Relaxed surfaces of Sc2TeS (R3m)

Miller indices refer to the conventional cell with roughly a = 3.8 Å, c = 20.2 Å. A slab's termination, or an adsorbate's site, needn't be the most stable one. Unless it was free, the lattice is the bulk crystal's, which may come from another functional.

A (01-15) slab (3 S, 6 Sc and 3 Te atoms), relaxed in RPBE with the first 7 atoms held:
12
Lattice="3.848 0 0 1.924 8.7833 0 0 0 20.4984" pbc="T T F"
S 1.924 4.896 6.077
Te 3.848 0.216 6.32
Sc 3.848 3.202 6.388
Sc 3.848 6.646 6.404
Sc 1.924 1.009 8.782
S 3.848 2.828 8.833
Sc 1.924 4.568 8.819
Te 3.848 6.862 9.194
Sc 1.924 7.862 11.133
Sc 3.848 2.651 11.318
S 1.924 0.82 11.563
Te 1.924 4.775 11.908

A (01-15) slab (3 S, 6 Sc and 3 Te atoms), relaxed in RPBE with the first 5 atoms held:
12
Lattice="3.848 0 0 1.924 8.7833 0 0 0 20.4984" pbc="T T F"
Te 1.924 4.755 6.076
S 1.924 0.809 6.434
Sc 3.848 2.636 6.68
Sc 1.924 7.851 6.862
Te 3.848 6.812 8.782
S 3.848 2.774 9.14
Sc 1.924 4.549 9.124
Sc 1.924 0.941 9.322
Sc 3.848 3.149 11.587
Sc 3.848 6.594 11.584
Te 3.848 0.169 11.717
S 1.924 4.842 11.886

A (01-15) slab with H added as an adsorbate (1 H, 6 S, 12 Sc and 6 Te atoms), relaxed in RPBE with the first 10 atoms held:
25
Lattice="7.696 0 0 1.924 8.7833 0 0 0 20.4984" pbc="T T F"
Te 1.924 4.755 6.076
Te 5.772 4.755 6.076
S 1.924 0.809 6.434
S 5.772 0.809 6.434
Sc 3.848 2.636 6.68
Sc 7.696 2.636 6.68
Sc 1.924 7.851 6.862
Sc 5.772 7.851 6.862
Te 3.848 6.812 8.782
Te 7.696 6.812 8.782
Sc 1.922 4.55 9.144
Sc 5.773 4.559 9.09
S 3.85 2.784 9.17
S 7.694 2.773 9.172
Sc 1.941 0.932 9.317
Sc 5.758 0.95 9.306
Sc 3.764 6.634 11.566
Sc 7.782 6.65 11.575
Te 3.832 0.152 11.68
Te 7.718 0.162 11.697
Sc 4.1 3.134 11.669
Sc 7.45 3.154 11.667
S 5.774 5.077 11.772
S 1.923 4.755 11.904
H 5.779 2.47 12.523

A (01-15) slab with H added as an adsorbate (1 H, 6 S, 12 Sc and 6 Te atoms), relaxed in RPBE with the first 10 atoms held:
25
Lattice="7.696 0 0 1.924 8.7833 0 0 0 20.4984" pbc="T T F"
Te 1.924 4.755 6.076
Te 5.772 4.755 6.076
S 1.924 0.809 6.434
S 5.772 0.809 6.434
Sc 3.848 2.636 6.68
Sc 7.696 2.636 6.68
Sc 1.924 7.851 6.862
Sc 5.772 7.851 6.862
Te 3.848 6.812 8.782
Te 7.696 6.812 8.782
S 3.845 2.763 9.141
S 7.701 2.77 9.14
Sc 1.927 4.575 9.071
Sc 5.769 4.54 9.16
Sc 5.784 0.919 9.343
Sc 1.915 0.959 9.557
H 1.927 2.083 11.383
Sc 7.853 3.047 11.581
Sc 3.695 3.058 11.579
Sc 7.627 6.514 11.575
Sc 3.917 6.566 11.584
Te 7.626 0.046 11.791
Te 3.917 0.054 11.801
S 1.933 4.89 11.831
S 5.763 4.7 11.915

A (01-15) slab with H added as an adsorbate (1 H, 6 S, 12 Sc and 6 Te atoms), relaxed in RPBE with the first 10 atoms held:
25
Lattice="7.696 0 0 1.924 8.7833 0 0 0 20.4984" pbc="T T F"
Te 1.924 4.755 6.076
Te 5.772 4.755 6.076
S 1.924 0.809 6.434
S 5.772 0.809 6.434
Sc 3.848 2.636 6.68
Sc 7.696 2.636 6.68
Sc 1.924 7.851 6.862
Sc 5.772 7.851 6.862
Te 3.848 6.812 8.782
Te 7.696 6.812 8.782
Sc 1.913 4.546 9.098
Sc 5.781 4.547 9.103
S 3.848 2.789 9.183
S 7.697 2.776 9.151
Sc 1.929 0.948 9.318
Sc 5.77 0.952 9.317
Te 3.852 0.141 11.627
Sc 7.699 3.187 11.607
Sc 3.86 6.654 11.584
Sc 7.686 6.651 11.584
Te 7.699 0.21 11.713
Sc 3.848 3.164 11.834
S 1.912 4.915 11.828
S 5.786 4.902 11.836
H 3.818 2.895 13.673

A (01-15) slab with OH added as an adsorbate (1 H, 1 O, 6 S, 12 Sc and 6 Te atoms), relaxed in RPBE with the first 10 atoms held:
26
Lattice="7.696 0 0 1.924 8.7833 0 0 0 20.4984" pbc="T T F"
Te 1.924 4.755 6.076
Te 5.772 4.755 6.076
S 1.924 0.809 6.434
S 5.772 0.809 6.434
Sc 3.848 2.636 6.68
Sc 7.696 2.636 6.68
Sc 1.924 7.851 6.862
Sc 5.772 7.851 6.862
Te 3.848 6.812 8.782
Te 7.696 6.812 8.782
Sc 1.926 4.545 9.069
Sc 5.767 4.548 9.143
S 3.852 2.775 9.195
S 7.691 2.789 9.191
Sc 5.793 0.94 9.291
Sc 1.906 0.952 9.293
Te 7.675 0.137 11.646
Sc 3.967 6.642 11.568
Sc 7.575 6.62 11.563
Te 3.88 0.155 11.665
Sc 7.986 3.14 11.746
Sc 3.559 3.165 11.747
S 1.926 5.14 11.688
S 5.768 4.728 11.914
O 1.926 2.655 13.061
H 1.922 1.725 13.346

A (01-15) slab with OH added as an adsorbate (1 H, 1 O, 6 S, 12 Sc and 6 Te atoms), relaxed in RPBE with the first 14 atoms held:
26
Lattice="7.696 0 0 1.924 8.7833 0 0 0 20.4984" pbc="T T F"
S 1.924 4.896 6.077
S 5.772 4.896 6.077
Te 3.848 0.216 6.32
Te 7.696 0.216 6.32
Sc 3.848 3.202 6.388
Sc 7.696 3.202 6.388
Sc 3.848 6.646 6.404
Sc 7.696 6.646 6.404
Sc 1.924 1.009 8.782
Sc 5.772 1.009 8.782
S 3.848 2.828 8.833
S 7.696 2.828 8.833
Sc 1.924 4.568 8.819
Sc 5.772 4.568 8.819
Te 3.85 6.847 9.176
Te 7.696 6.856 9.267
Sc 3.91 2.632 11.303
Sc 7.633 2.584 11.286
S 1.933 0.997 11.412
Sc 2.16 7.769 11.357
Sc 5.532 7.782 11.361
S 5.762 0.711 11.603
Te 1.882 4.652 11.891
Te 5.823 4.69 11.93
O 3.84 7.299 12.605
H 3.838 6.385 12.946

A (01-15) slab with OH added as an adsorbate (1 H, 1 O, 6 S, 12 Sc and 6 Te atoms), relaxed in RPBE with the first 10 atoms held:
26
Lattice="7.696 0 0 1.924 8.7833 0 0 0 20.4984" pbc="T T F"
Te 1.924 4.755 6.076
Te 5.772 4.755 6.076
S 1.924 0.809 6.434
S 5.772 0.809 6.434
Sc 3.848 2.636 6.68
Sc 7.696 2.636 6.68
Sc 1.924 7.851 6.862
Sc 5.772 7.851 6.862
Te 3.848 6.812 8.782
Te 7.696 6.812 8.782
S 7.697 2.768 9.149
Sc 1.901 4.544 9.09
Sc 5.793 4.543 9.094
S 3.847 2.794 9.208
Sc 1.925 0.945 9.315
Sc 5.773 0.952 9.316
Te 3.851 0.11 11.608
Sc 7.695 3.188 11.596
Sc 3.849 6.645 11.573
Sc 7.693 6.639 11.578
Te 7.696 0.204 11.732
S 1.912 4.907 11.812
S 5.784 4.904 11.814
Sc 3.85 3.132 11.946
O 3.846 2.871 13.835
H 3.852 2.145 14.47

A (01-15) slab (6 S, 12 Sc and 6 Te atoms), relaxed in RPBE with the first 10 atoms held:
24
Lattice="7.696 0 0 1.924 8.7833 0 0 0 20.4984" pbc="T T F"
Te 1.924 4.755 6.076
Te 5.772 4.755 6.076
S 1.924 0.809 6.434
S 5.772 0.809 6.434
Sc 3.848 2.636 6.68
Sc 7.696 2.636 6.68
Sc 1.924 7.851 6.862
Sc 5.772 7.851 6.862
Te 3.848 6.812 8.782
Te 7.696 6.812 8.782
S 3.848 2.772 9.138
S 7.696 2.776 9.137
Sc 1.925 4.552 9.127
Sc 5.769 4.55 9.127
Sc 1.921 0.94 9.326
Sc 5.775 0.939 9.321
Sc 3.842 3.145 11.588
Sc 7.699 3.147 11.587
Sc 3.848 6.591 11.586
Sc 7.695 6.59 11.586
Te 3.849 0.167 11.723
Te 7.696 0.172 11.712
S 1.923 4.842 11.888
S 5.771 4.836 11.886

A (10-11) slab (5 S, 10 Sc and 5 Te atoms), relaxed in r2SCAN with the first 9 atoms held:
20
Lattice="3.8092 0 0 -1.9046 6.8109 0 0 0 30.6222" pbc="T T F"
Sc 1.905 0.532 12.108
S 1.905 6.22 13.405
Te 1.905 2.823 13.961
Sc 0 4.984 14.722
Sc 0 1.065 15.363
S 0 6.753 16.661
Te 0 3.356 17.217
Sc 1.905 5.517 17.977
Sc 1.905 1.597 18.619
Te 1.905 1.841 7.244
Sc 0 3.809 8.354
Sc 0 0.154 8.77
S 0 5.76 10.091
Te 0 2.299 10.75
Sc 1.905 4.521 11.444
S 0 0.446 19.822
Te 1.905 3.836 20.729
Sc 0 6.048 20.99
Sc 0 1.845 21.881
S 1.905 0.699 22.993

A (02-21) slab (7 S, 14 Sc and 7 Te atoms), relaxed in r2SCAN with the first 10 atoms held:
28
Lattice="3.8092 0 0 -1.9046 13.4879 0 0 0 26.7314" pbc="T T F"
Te 1.905 8.385 11.446
S 1.905 11.816 11.726
Sc 0 6.34 12.382
Sc 0 10.298 12.706
Te 1.905 1.506 13.09
S 1.905 4.937 13.37
Sc 1.905 12.949 14.026
Sc 0 3.42 14.35
Te 0 8.116 14.734
S 0 11.547 15.014
Sc 1.905 13.302 7.782
Te 0 8.449 7.872
S 0 11.891 8.429
Sc 1.905 6.737 9.207
Sc 1.905 10.401 9.346
Te 0 1.824 9.645
S 0 5.218 10.047
Sc 0 13.217 10.691
Sc 1.905 3.719 11.083
Sc 1.905 6.125 15.656
Sc 1.905 9.989 16.093
Te 0 1.186 16.603
S 0 4.787 16.645
Sc 1.905 3.267 17.151
Sc 0 12.526 17.262
Te 1.905 7.735 18.22
S 1.905 11.373 18.483
Sc 0 9.719 18.808

A (10-10) slab (10 S, 20 Sc and 10 Te atoms), relaxed in r2SCAN with the first 16 atoms held:
40
Lattice="3.8092 0 0 0 20.1645 0 0 0 26.9958" pbc="T T F"
Sc 0 6.721 11.848
Sc 0 10.693 11.848
Te 0 15.404 11.848
S 0 18.846 11.848
Te 1.905 1.961 12.948
S 1.905 5.403 12.948
Sc 1.905 13.442 12.948
Sc 1.905 17.414 12.948
Sc 0 -0.001 14.048
Sc 0 3.971 14.048
Te 0 8.683 14.048
S 0 12.125 14.048
Sc 1.905 6.721 15.147
Sc 1.905 10.693 15.147
Te 1.905 15.404 15.147
S 1.905 18.846 15.147
Te 0 8.743 7.318
Te 1.905 15.49 8.34
Sc 1.905 6.964 8.679
Sc 1.905 10.552 8.701
Te 0 1.869 9.432
S 0 5.442 9.575
Sc 0 13.572 9.577
Sc 0 17.271 9.75
Sc 1.905 0.071 10.738
Sc 1.905 3.921 10.65
S 1.905 12.187 10.722
Te 1.905 8.699 10.861
Sc 0 17.443 16.027
S 0 5.384 16.14
Sc 0 13.392 16.145
Te 0 1.858 16.535
Sc 1.905 4.016 17.115
S 1.905 12.288 17.387
Sc 1.905 19.889 17.387
Te 1.905 8.615 17.611
Sc 0 10.752 17.955
S 0 18.543 18.263
Sc 0 6.43 18.389
S 1.905 5.147 19.33

A (11-29) slab (8 S, 16 Sc and 8 Te atoms), relaxed in r2SCAN with the first 12 atoms held:
32
Lattice="6.5977 0 0 -1.0996 8.8219 0 0 0 25.9113" pbc="T T F"
Sc 5.498 4.446 10.876
Te 0 1.681 11.025
Sc 4.398 7.775 11.206
S 3.299 5.537 11.803
Sc 2.199 3.213 12.327
Te 3.299 0.448 12.476
Sc 1.1 6.541 12.657
S 0 4.304 13.255
Sc 5.498 1.979 13.778
Te 5.498 8.036 13.927
Sc 4.398 5.308 14.108
S 3.299 3.07 14.706
S 0.905 0.215 7.484
Te -0.05 4.283 7.918
Sc 5.453 6.891 8.241
Sc 5.544 1.375 8.475
S 3.217 7.885 8.818
Te 3.281 2.961 9.444
Sc 2.072 5.634 9.532
Sc 2.196 0.207 9.693
S 0.004 6.801 10.435
Sc 2.201 0.726 15.238
Te 2.229 6.798 15.349
Sc 1.078 4.069 15.667
S -0.071 1.876 16.12
Sc 4.505 8.343 16.64
Sc 4.235 2.787 17.005
Te 5.391 5.504 16.984
S 3.448 0.475 17.742
Sc 0.986 7.121 17.848
Sc 1.24 1.469 18.167
Te 2.09 4.193 18.524

A (10-14) slab (6 S, 12 Sc and 6 Te atoms), relaxed in r2SCAN with the first 10 atoms held:
24
Lattice="3.8092 0 0 0 8.0328 0 0 0 30.3434" pbc="T T F"
S 0 1.306 11.852
Sc 0 3.612 12.971
Sc 1.905 0.709 13.556
Te 0 6.458 13.737
S 1.905 3.112 14.612
Sc 1.905 5.419 15.731
Sc 0 2.515 16.317
Te 1.905 0.232 16.497
S 0 4.918 17.373
Sc 0 7.225 18.491
Sc 0 7.744 7.615
Te 0 2.703 7.926
Sc 1.905 5.091 8.152
S 1.905 7.518 9.202
Sc 1.905 1.811 10.125
Sc 0 6.91 10.835
Te 1.905 4.605 10.985
Sc 1.905 4.339 19.168
Te 0 2.061 19.322
S 1.905 6.816 20.108
Sc 1.905 1.071 21.453
Sc 0 6.026 21.658
Te 1.905 3.961 22.206
S 0 0.217 22.813

A (11-29) slab (16 S, 32 Sc and 16 Te atoms), relaxed in r2SCAN with the first 24 atoms held:
64
Lattice="8.8902 0 0 1.6321 13.0941 0 0 0 26.5091" pbc="T T F"
Sc 7.987 1.221 11.206
Sc 8.803 7.768 11.206
S 5.903 2.589 11.803
S 6.719 9.136 11.803
Sc 3.732 3.967 12.327
Sc 4.548 10.514 12.327
Te 0.852 3.218 12.476
Te 1.668 9.765 12.476
Sc 7.171 4.647 12.657
Sc 7.987 11.194 12.657
S 5.087 6.015 13.255
S 5.903 12.562 13.255
Sc 2.1 0.846 13.778
Sc 2.916 7.393 13.778
Te 8.11 0.097 13.927
Te 8.926 6.644 13.927
Sc 5.539 1.526 14.108
Sc 6.355 8.073 14.108
S 3.455 2.894 14.706
S 4.271 9.441 14.706
Sc 1.284 4.273 15.229
Sc 2.1 10.82 15.229
Te 7.294 3.523 15.379
Te 8.11 10.07 15.379
S 1.747 12.171 7.479
Te 5.086 6.07 7.875
Te 5.907 12.61 7.888
Sc 7.003 0.299 8.238
Sc 7.835 6.807 8.268
Sc 1.499 0.871 8.487
Sc 2.328 7.401 8.513
S 8.28 2.403 8.802
S 9.094 8.906 8.791
Te 3.336 2.966 9.39
Te 4.151 9.477 9.424
Sc 6.167 3.786 9.512
Sc 6.982 10.312 9.509
Sc 1.567 10.892 9.692
Sc 0.729 4.386 9.756
S 8.382 12.24 10.423
S 7.543 5.705 10.452
Sc 4.571 0.572 10.759
Sc 5.378 7.118 10.777
Te 3.323 12.879 11.039
Te 2.508 6.333 11.058
Sc 4.724 4.953 15.653
Sc 5.546 11.519 15.671
S 3.506 12.924 16.108
S 2.684 6.383 16.155
Sc 8.547 1.047 16.632
Sc 9.348 7.595 16.714
Te 6.387 7.044 16.892
Te 5.636 0.504 16.98
Sc 3.101 1.959 16.988
Sc 3.906 8.555 16.989
S 0.909 3.047 17.709
S 1.721 9.642 17.716
Sc 7.784 4.738 17.935
Sc 8.602 11.235 17.883
Sc 2.195 5.073 18.219
Sc 2.967 11.707 18.179
Te 4.781 3.91 18.533
Te 5.556 10.499 18.523
S 9.238 6.417 19.058

A (10-10) slab (10 S, 20 Sc and 10 Te atoms), relaxed in r2SCAN with the first 16 atoms held:
40
Lattice="3.8092 0 0 0 20.1645 0 0 0 26.9958" pbc="T T F"
Sc 0 6.721 11.848
Sc 0 10.693 11.848
Te 0 15.404 11.848
S 0 18.846 11.848
Te 1.905 1.961 12.948
S 1.905 5.403 12.948
Sc 1.905 13.442 12.948
Sc 1.905 17.414 12.948
Sc 0 -0.001 14.048
Sc 0 3.971 14.048
Te 0 8.683 14.048
S 0 12.125 14.048
Sc 1.905 6.721 15.147
Sc 1.905 10.693 15.147
Te 1.905 15.404 15.147
S 1.905 18.846 15.147
Sc 0 19.973 7.769
Te 1.905 15.165 8.281
S 1.905 18.633 8.549
Sc 1.905 6.61 8.853
Te 0 1.952 9.47
Sc 0 17.231 9.59
S 0 5.304 9.669
Sc 0 13.573 9.754
Te 1.905 8.714 10.606
S 1.905 12.127 10.712
Sc 1.905 20.146 10.692
Sc 1.905 3.955 10.798
S 0 5.494 16.245
Sc 0 13.473 16.239
Sc 0 17.383 16.347
Te 0 1.914 16.471
Sc 1.905 4.021 16.87
Sc 1.905 19.999 17.309
S 1.905 12.204 17.352
Te 1.905 8.587 17.526
Sc 0 10.621 17.876
Te 0 15.305 18.644
S 0 18.951 18.621
Sc 1.905 17.327 19.075

A (11-23) slab (7 S, 14 Sc and 7 Te atoms), relaxed in r2SCAN with the first 10 atoms held:
28
Lattice="6.5977 0 0 -1.0996 6.9861 0 0 0 27.3367" pbc="T T F"
Sc 5.498 4.909 11.474
Te 3.299 6.796 12.009
Sc 0 1.744 12.557
S 4.398 3.122 12.947
Sc 2.199 4.389 13.307
Te 0 6.277 13.841
Sc 3.299 1.224 14.389
S 1.1 2.603 14.78
Sc 5.498 3.87 15.139
Te 3.299 5.758 15.674
S 0.795 4.484 7.55
Te 4.415 0.787 7.962
Sc 5.422 5.855 8.122
Sc -0.196 2.756 9.059
S 4.272 4.099 9.337
Sc 2.153 5.437 9.51
Te 1.122 0.372 10.135
Sc 3.323 2.237 10.737
S 1.118 3.658 11.12
Sc -0.02 0.712 16.217
S 4.368 2.092 16.522
Sc 2.219 3.347 17.062
Te 0.009 5.218 17.573
Sc 3.343 0.22 17.989
S 1.078 1.615 18.525
Sc 5.363 2.808 18.652
Sc 5.1 6.785 19.419
Te 3.251 4.658 19.674

A (2 1 -3 13) slab (11 S, 22 Sc and 11 Te atoms), relaxed in r2SCAN with the first 18 atoms held:
44
Lattice="8.8902 0 0 2.4482 9.7763 0 0 0 25.7675" pbc="T T F"
Te 7.467 8.519 10.756
Sc 10.347 9.282 10.793
Sc 4.08 3.431 11.337
S 3.628 7.997 11.515
Te 6.651 2.045 11.728
Sc 9.531 2.808 11.764
Sc 5.712 6.733 12.309
S 2.812 1.522 12.487
Te 8.283 5.347 12.7
Sc 2.273 6.11 12.736
Sc 4.896 0.258 13.281
S 4.444 4.824 13.458
Te 9.916 8.648 13.671
Sc 3.905 9.411 13.708
Sc 6.528 3.56 14.253
S 6.076 8.126 14.43
Te 9.099 2.174 14.643
Sc 3.089 2.937 14.68
Te 4.865 8.507 7.58
Sc 8.73 0.058 7.719
Sc 7.935 9.366 8.133
S 9.965 7.786 8.487
Te 4.104 2.086 8.57
Sc 1.4 3.26 8.583
Sc 7.091 2.644 8.951
Sc 3.263 6.769 9.369
Te 5.815 5.268 9.62
S 0.358 1.367 9.719
Sc 8.73 5.916 9.876
Sc 2.46 0.129 10.257
S 2.056 4.729 10.524
S 5.325 1.625 15.319
Sc 8.17 6.893 15.296
Sc 4.672 6.299 15.54
Te 1.866 5.493 15.718
Sc 7.391 0.309 16.341
S 6.787 5.056 16.437
Sc 6.256 9.71 16.474
Te 3.57 8.714 16.73
Sc 8.931 3.626 17.007
Sc 5.516 3.078 17.315
S 8.251 8.422 17.293
Te 2.789 2.406 17.755
S 7.536 1.984 18.235

A (1 1 -2 12) slab (9 S, 18 Sc and 9 Te atoms), relaxed in r2SCAN with the first 12 atoms held:
36
Lattice="6.5977 0 0 2.1992 10.1597 0 0 0 25.4386" pbc="T T F"
Sc 5.498 5.875 11.23
Te 6.598 8.601 11.441
S 4.398 3.575 11.502
Sc 3.299 1.199 11.688
Sc 2.199 4.447 12.49
Te 3.299 7.173 12.701
S 1.1 2.147 12.762
Sc 2.199 9.93 12.948
Sc 5.498 3.018 13.75
S 4.398 0.718 14.022
Te 6.598 5.744 13.961
Sc 5.498 8.502 14.208
Te 0.967 2.896 7.435
Sc 6.442 0.038 7.74
S 7.6 7.863 7.652
Sc 6.651 5.533 8.137
Te 4.226 1.318 8.765
S 4.359 6.281 8.836
Sc 5.469 8.617 8.862
Sc 3.163 4.007 9.256
Sc 2.241 7.296 9.912
Te 3.303 10.025 10.19
Sc 6.572 2.629 10.338
S 1.1 5.006 10.317
Sc 2.161 1.573 15.129
Te 3.333 4.314 15.137
S 3.216 9.464 15.299
Sc 2.216 7.029 15.53
Sc 5.354 0.186 16.246
Sc 5.504 5.704 16.556
S 6.682 7.997 16.637
Te 6.53 2.916 16.701
Sc 4.468 8.756 17.323
Sc 2.336 4.192 17.667
S 3.433 6.5 17.92
Te 3.212 1.28 17.993
